Relaxed surfaces of SmNdAl2O6 (R32)

Miller indices refer to the conventional cell with roughly a = 5.3 Å, c = 12.9 Å. A slab's termination, or an adsorbate's site, needn't be the most stable one. Unless it was free, the lattice is the bulk crystal's, which may come from another functional.

A (11-20) slab (8 Al, 4 Nd, 24 O and 4 Sm atoms), relaxed in r2SCAN with the first 16 atoms held:
40
Lattice="5.2713 0 0 -0.0982 7.4887 0 0 0 25.8728" pbc="T T F"
O 0 0 11.295
Nd 2.636 0 11.599
Al -0.024 1.873 11.599
Sm 2.587 3.744 11.599
Al 5.197 5.616 11.599
O -0.049 3.744 11.871
O 1.431 1.681 12.793
O 3.743 5.808 12.793
O 4.082 1.659 13.08
O 1.091 5.83 13.08
O 2.587 3.744 13.956
Sm 0 0 14.259
Al 2.61 1.871 14.259
Nd -0.049 3.744 14.259
Al 2.563 5.617 14.259
O 2.636 0 14.531
O 4.295 1.786 7.948
O 0.878 5.703 7.948
O 2.587 3.744 8.691
Nd -0.049 3.744 8.795
Sm 0 0 8.938
Al 2.823 1.91 9.006
Al 2.35 5.579 9.006
O 2.636 0 9.07
O 1.157 2.012 9.999
O 4.016 5.477 9.999
O 3.742 2.041 10.549
O 1.431 5.448 10.549
O 1.112 1.998 15.318
O 4.061 5.49 15.318
O 3.782 2.033 15.864
O 1.391 5.456 15.864
O 0 0 16.796
Nd 2.636 0 16.938
Al 0.189 1.921 16.856
Al 4.984 5.568 16.856
Sm 2.587 3.744 17.049
O -0.049 3.744 17.143
O 1.66 1.846 17.922
O 3.513 5.643 17.922
